Relaxed structures: Pnma Sn2S3(001) on Cmc21 Si2N2O(110)

3 cells of Sn2S3(001) on 4 of Si2N2O(110), with [1-10] along [001]; the film is strained by +2.6% and −2.2% in the plane and +0.0% along its normal. The learned potential PET-MAD placed the film on the substrate, for up to three pairs of terminations. DFT then relaxed up to 6 Å on each side of the interface, with the rest of the substrate held and the rest of the film rigid, and the same atoms of each slab alone.

The interface (64 N, 32 O, 72 S, 64 Si and 48 Sn atoms), relaxed in r2SCAN+rVV10:
280
Lattice="-9.6977 0 0 -4.8488 -10.4348 0 0 0 60.48" pbc="T T F"
N -8.97 -8.176 7.188
N -4.121 -8.176 7.188
N -8.97 -2.959 7.188
N -4.121 -2.959 7.188
Si -12.316 -7.814 7.604
Si -7.467 -7.814 7.604
Si -7.467 -2.596 7.604
Si -2.618 -2.596 7.604
O -11.732 -6.332 7.714
O -6.883 -6.332 7.714
O -6.883 -1.114 7.714
O -2.034 -1.114 7.714
N -11.366 -8.973 8.346
N -6.517 -8.973 8.346
N -11.366 -3.756 8.346
N -6.517 -3.756 8.346
Si -9.67 -8.752 8.587
Si -4.821 -8.752 8.587
Si -9.67 -3.534 8.587
Si -4.821 -3.534 8.587
Si -12.12 -10.428 8.867
Si -7.272 -10.428 8.867
Si -7.272 -5.211 8.867
Si -2.423 -5.211 8.867
N -13.802 -10.245 9.155
N -8.953 -10.245 9.155
N -8.953 -5.028 9.155
N -4.104 -5.028 9.155
O -9.477 -7.665 9.822
O -4.628 -7.665 9.822
O -9.477 -2.448 9.822
O -4.628 -2.448 9.822
Si -9.701 -6.121 10.273
Si -4.852 -6.121 10.273
N -11.379 -5.725 10.331
N -6.53 -5.725 10.331
Si -9.701 -0.904 10.273
Si -4.852 -0.904 10.273
N -6.53 -0.508 10.331
N -1.681 -0.508 10.331
N -8.95 -5.929 11.811
N -4.102 -5.929 11.811
N -8.95 -0.711 11.811
N -4.102 -0.711 11.811
Si -12.126 -5.556 11.875
Si -7.278 -5.556 11.875
Si -7.278 -0.338 11.875
Si -2.429 -0.338 11.875
O -11.867 -9.261 12.405
O -7.019 -9.261 12.405
O -7.019 -4.044 12.405
O -2.17 -4.044 12.405
N -11.373 -6.66 12.966
N -6.524 -6.66 12.966
N -6.524 -1.443 12.966
N -1.675 -1.443 12.966
Si -9.699 -6.429 13.282
Si -4.85 -6.429 13.282
Si -9.699 -1.212 13.282
Si -4.85 -1.212 13.282
Si -12.123 -8.107 13.52
Si -7.274 -8.107 13.52
Si -7.274 -2.889 13.52
Si -2.425 -2.889 13.52
N -8.948 -7.876 13.836
N -4.1 -7.876 13.836
N -8.948 -2.659 13.836
N -4.1 -2.659 13.836
O -9.443 -5.275 14.396
O -4.594 -5.275 14.396
O -9.443 -0.058 14.396
O -4.594 -0.058 14.396
Si -9.699 -8.98 14.931
Si -4.85 -8.98 14.931
Si -9.699 -3.763 14.931
Si -4.85 -3.763 14.931
N -11.373 -8.594 14.997
N -6.524 -8.594 14.997
N -6.524 -3.377 14.997
N -1.675 -3.377 14.997
N -13.797 -8.83 16.473
N -8.948 -8.83 16.473
Si -12.123 -8.444 16.538
Si -7.274 -8.444 16.538
N -8.948 -3.612 16.473
N -4.1 -3.612 16.473
Si -7.274 -3.227 16.538
Si -2.425 -3.227 16.538
O -11.867 -6.931 17.074
O -7.019 -6.931 17.074
O -7.019 -1.714 17.074
O -2.17 -1.714 17.074
N -11.373 -9.548 17.634
N -6.524 -9.548 17.634
N -11.373 -4.33 17.634
N -6.524 -4.33 17.634
Si -9.699 -9.317 17.95
Si -4.85 -9.317 17.95
Si -9.699 -4.1 17.95
Si -4.85 -4.1 17.95
Si -12.123 -5.777 18.188
Si -7.274 -5.777 18.188
Si -7.274 -0.56 18.188
Si -2.425 -0.56 18.188
N -8.949 -5.547 18.504
N -4.1 -5.547 18.504
N -8.948 -0.329 18.504
N -4.1 -0.329 18.504
O -9.443 -8.163 19.065
O -4.594 -8.163 19.065
O -9.443 -2.946 19.065
O -4.594 -2.946 19.065
Si -9.697 -6.657 19.609
Si -4.852 -6.649 19.613
Si -9.709 -1.432 19.595
Si -4.853 -1.435 19.574
N -6.528 -1.078 19.644
N -11.374 -6.284 19.659
N -6.528 -6.255 19.686
N -1.673 -1.018 19.67
N -8.958 -1.28 21.139
N -4.095 -1.25 21.09
N -8.948 -6.522 21.172
N -4.104 -6.473 21.171
Si -12.117 -6.061 21.196
Si -7.273 -6.102 21.243
Si -7.29 -0.856 21.163
Si -2.433 -0.816 21.208
O -11.979 -9.707 21.506
O -2.171 -4.509 21.593
O -7.101 -9.727 21.732
O -7.048 -4.57 21.772
N -11.363 -7.156 22.322
N -6.537 -1.921 22.303
N -1.675 -1.923 22.31
N -6.537 -7.175 22.377
Si -4.836 -1.769 22.534
Si -9.702 -1.731 22.619
Si -12.138 -8.651 22.735
Si -9.68 -7.023 22.662
Si -4.866 -6.928 22.663
Si -2.416 -3.421 22.816
Si -7.236 -3.403 22.896
Si -7.249 -8.666 22.999
N -4.111 -3.233 23.021
N -4.09 -8.388 23.18
N -8.927 -3.177 23.205
N -8.952 -8.435 23.327
O -4.423 -0.653 23.637
O -9.307 -5.831 23.762
O -4.56 -5.803 23.825
O -9.305 -0.608 23.753
Si -9.919 -4.363 23.864
Si -4.97 -9.547 24.076
N -11.433 -9.327 24.093
Si -9.804 -9.664 24.176
Si -4.83 -4.239 24.185
N -11.436 -4.013 24.223
N -6.511 -9.208 24.391
N -6.459 -3.802 24.358
Sn -12.388 -9.301 25.99
S -11.816 -6.845 26.245
S -4.164 -3.733 26.189
S -10.074 -10.396 26.279
Sn -6.587 -2.836 26.31
Sn -4.566 -6.248 27.091
S -8.406 -7.625 27.721
S -10.119 -4.12 27.7
S -1.967 -0.678 27.71
Sn -10.703 -6.589 28.49
Sn -9.105 -9.982 28.625
Sn -2.632 -2.975 28.63
S -6.68 -4.735 29.092
S -8.273 -1.257 29.139
S -5.04 -8.233 29.173
S -3.277 -5.375 29.236
S -4.858 -1.94 29.18
S -11.32 -8.907 29.259
Sn -7.281 -7.094 29.934
Sn -8.875 -3.611 29.907
Sn -0.762 -0.183 29.916
S -9.56 -5.988 30.708
S -7.872 -9.49 30.769
S -1.446 -2.551 30.782
Sn -3.864 -7.657 31.553
Sn -5.48 -4.178 31.553
Sn -7.096 -0.7 31.553
S -14.317 -10.135 32.166
S -6.235 -6.657 32.166
S -7.851 -3.178 32.166
S -10.272 -8.376 33.266
S -11.888 -4.897 33.266
S -3.807 -1.419 33.266
Sn -7.903 -9.374 33.881
Sn -9.519 -5.896 33.881
Sn -1.438 -2.417 33.881
S -3.883 -7.709 34.743
S -5.5 -4.231 34.743
S -7.116 -0.753 34.743
Sn -11.289 -8.796 35.515
Sn -3.208 -5.317 35.515
Sn -4.824 -1.839 35.515
S -7.263 -7.091 36.184
S -8.879 -3.613 36.184
S -0.798 -0.135 36.184
S -9.067 -9.909 36.298
S -10.684 -6.431 36.298
S -2.602 -2.953 36.298
Sn -5.044 -8.206 36.968
Sn -6.66 -4.728 36.968
Sn -8.277 -1.25 36.968
S -12.45 -9.288 37.74
S -4.369 -5.809 37.74
S -5.985 -2.331 37.74
Sn -8.426 -7.628 38.601
Sn -10.042 -4.15 38.601
Sn -1.96 -0.672 38.601
S -6.053 -8.633 39.22
S -7.669 -5.154 39.22
S -9.285 -1.676 39.22
S -10.096 -10.39 40.317
S -11.712 -6.912 40.317
S -3.631 -3.433 40.317
Sn -12.468 -9.388 40.941
Sn -4.386 -5.909 40.941
Sn -6.003 -2.431 40.941
S -8.403 -7.577 41.795
S -10.019 -4.099 41.795
S -1.938 -0.621 41.795
Sn -9.083 -9.97 42.568
Sn -10.699 -6.491 42.568
Sn -2.618 -3.013 42.568
S -5.022 -8.197 43.241
S -6.639 -4.719 43.241
S -8.255 -1.241 43.241
S -11.299 -8.853 43.356
S -3.218 -5.374 43.356
S -4.834 -1.896 43.356
Sn -7.248 -7.081 44.022
Sn -8.864 -3.603 44.022
Sn -0.783 -0.125 44.022
S -7.92 -9.475 44.795
S -9.536 -5.997 44.795
S -1.455 -2.518 44.795
Sn -3.864 -7.657 45.66
Sn -5.48 -4.178 45.66
Sn -7.096 -0.7 45.66
S -14.317 -10.135 46.272
S -6.235 -6.657 46.272
S -7.851 -3.178 46.272
S -10.272 -8.376 47.373
S -11.888 -4.897 47.373
S -3.807 -1.419 47.373
Sn -7.903 -9.374 47.988
Sn -9.519 -5.896 47.988
Sn -1.438 -2.417 47.988
S -3.896 -7.737 48.848
S -5.513 -4.259 48.848
S -7.129 -0.781 48.848
Sn -11.306 -8.828 49.612
Sn -3.224 -5.35 49.612
Sn -4.841 -1.872 49.612
S -7.237 -7.093 50.322
S -8.854 -3.615 50.322
S -0.772 -0.136 50.322
S -9.07 -9.933 50.363
S -10.687 -6.454 50.363
S -2.605 -2.976 50.363
Sn -4.975 -8.199 51.125
Sn -6.592 -4.721 51.125
Sn -8.208 -1.243 51.125
S -12.394 -9.286 51.864
S -4.312 -5.808 51.864
S -5.928 -2.329 51.864
Sn -8.413 -7.647 52.599
Sn -10.03 -4.169 52.599
Sn -1.948 -0.691 52.599
S -6.087 -8.678 53.311
S -7.704 -5.2 53.311
S -9.32 -1.721 53.311

The strained slab of Pnma Sn2S3(001) alone (72 S and 48 Sn atoms), relaxed in r2SCAN+rVV10:
120
Lattice="-9.6977 0 0 -4.8488 -10.4348 0 0 0 40.32" pbc="T T F"
S -10.139 -10.429 6.617
S -11.754 -6.953 6.617
S -3.674 -3.473 6.617
Sn -12.462 -9.398 7.333
Sn -4.378 -5.918 7.334
Sn -5.996 -2.439 7.334
S -8.363 -7.554 8.066
S -9.979 -4.075 8.066
S -1.898 -0.597 8.066
Sn -9.028 -9.949 8.799
Sn -10.644 -6.471 8.799
Sn -2.563 -2.992 8.799
S -11.28 -8.845 9.608
S -5.026 -8.197 9.551
S -3.198 -5.367 9.611
S -6.643 -4.721 9.551
S -4.814 -1.889 9.61
S -8.26 -1.242 9.552
Sn -7.264 -7.093 10.315
Sn -8.88 -3.615 10.315
Sn -0.8 -0.135 10.314
S -7.942 -9.486 11.075
S -9.557 -6.008 11.075
S -1.475 -2.528 11.074
Sn -3.871 -7.654 11.946
Sn -5.487 -4.176 11.946
Sn -7.103 -0.698 11.946
S -14.324 -10.132 12.559
S -6.242 -6.654 12.559
S -7.859 -3.176 12.559
S -10.279 -8.373 13.659
S -11.895 -4.895 13.659
S -3.814 -1.417 13.659
Sn -7.91 -9.371 14.274
Sn -9.526 -5.893 14.274
Sn -1.445 -2.415 14.274
S -3.89 -7.707 15.136
S -5.506 -4.229 15.136
S -7.123 -0.75 15.136
Sn -11.296 -8.793 15.908
Sn -3.215 -5.315 15.908
Sn -4.831 -1.837 15.908
S -7.27 -7.089 16.577
S -8.886 -3.61 16.577
S -0.805 -0.132 16.577
S -9.074 -9.907 16.691
S -10.691 -6.428 16.691
S -2.609 -2.95 16.691
Sn -5.051 -8.204 17.361
Sn -6.667 -4.725 17.361
Sn -8.284 -1.247 17.361
S -12.457 -9.285 18.133
S -4.376 -5.807 18.133
S -5.992 -2.329 18.133
Sn -8.433 -7.626 18.994
Sn -10.049 -4.148 18.994
Sn -1.968 -0.669 18.994
S -6.06 -8.63 19.613
S -7.676 -5.152 19.613
S -9.292 -1.673 19.613
S -10.103 -10.387 20.71
S -11.719 -6.909 20.71
S -3.638 -3.431 20.71
Sn -12.475 -9.385 21.335
Sn -4.394 -5.907 21.335
Sn -6.01 -2.429 21.335
S -8.41 -7.575 22.189
S -10.026 -4.096 22.189
S -1.945 -0.618 22.189
Sn -9.09 -9.967 22.961
Sn -10.706 -6.489 22.961
Sn -2.625 -3.01 22.961
S -5.029 -8.195 23.634
S -6.646 -4.716 23.634
S -8.262 -1.238 23.634
S -11.306 -8.85 23.75
S -3.225 -5.372 23.75
S -4.841 -1.894 23.75
Sn -7.255 -7.079 24.415
Sn -8.871 -3.6 24.415
Sn -0.79 -0.122 24.415
S -7.927 -9.472 25.188
S -9.543 -5.994 25.188
S -1.462 -2.516 25.188
Sn -3.871 -7.654 26.053
Sn -5.487 -4.176 26.053
Sn -7.103 -0.698 26.053
S -14.324 -10.132 26.666
S -6.242 -6.654 26.666
S -7.859 -3.176 26.666
S -10.279 -8.373 27.766
S -11.895 -4.895 27.766
S -3.814 -1.417 27.766
Sn -7.91 -9.371 28.381
Sn -9.526 -5.893 28.381
Sn -1.445 -2.415 28.381
S -3.903 -7.735 29.241
S -5.52 -4.256 29.241
S -7.136 -0.778 29.241
Sn -11.313 -8.826 30.005
Sn -3.232 -5.348 30.005
Sn -4.848 -1.869 30.005
S -7.244 -7.09 30.715
S -8.861 -3.612 30.715
S -0.779 -0.134 30.715
S -9.077 -9.93 30.756
S -10.694 -6.452 30.756
S -2.612 -2.973 30.756
Sn -4.982 -8.197 31.518
Sn -6.599 -4.718 31.518
Sn -8.215 -1.24 31.518
S -12.401 -9.284 32.258
S -4.319 -5.805 32.258
S -5.936 -2.327 32.258
Sn -8.42 -7.645 32.993
Sn -10.037 -4.166 32.993
Sn -1.955 -0.688 32.993
S -6.094 -8.675 33.704
S -7.711 -5.197 33.704
S -9.327 -1.719 33.704
